Relaxed structures from a DFT study of gaseous SrBr2; name: strontium dibromide

They can include metastable forms and fragments. An ion may have rearranged or come apart. Learned potentials proposed many of the starting structures.

The neutral form of SrBr2 (2 Br and 1 Sr atoms, singlet), relaxed in ωB97X-D3(BJ):
3
pbc="F F F"
Sr -0.222 -0.093 -0.075
Br -1.161 1.576 1.89
Br 1.383 -1.483 -1.815

The cation of SrBr2 (2 Br and 1 Sr atoms, charge +1, doublet), relaxed in ωB97X-D3(BJ):
3
pbc="F F F"
Sr -1.217 -0.814 -0.575
Br -0.275 1.091 1.185
Br 1.492 -0.277 -0.61

The anion of SrBr2 (2 Br and 1 Sr atoms, charge -1, doublet), relaxed in ωB97X-D3(BJ):
3
pbc="F F F"
Sr -0.802 -0.405 -0.22
Br -0.755 1.58 1.778
Br 1.557 -1.175 -1.558
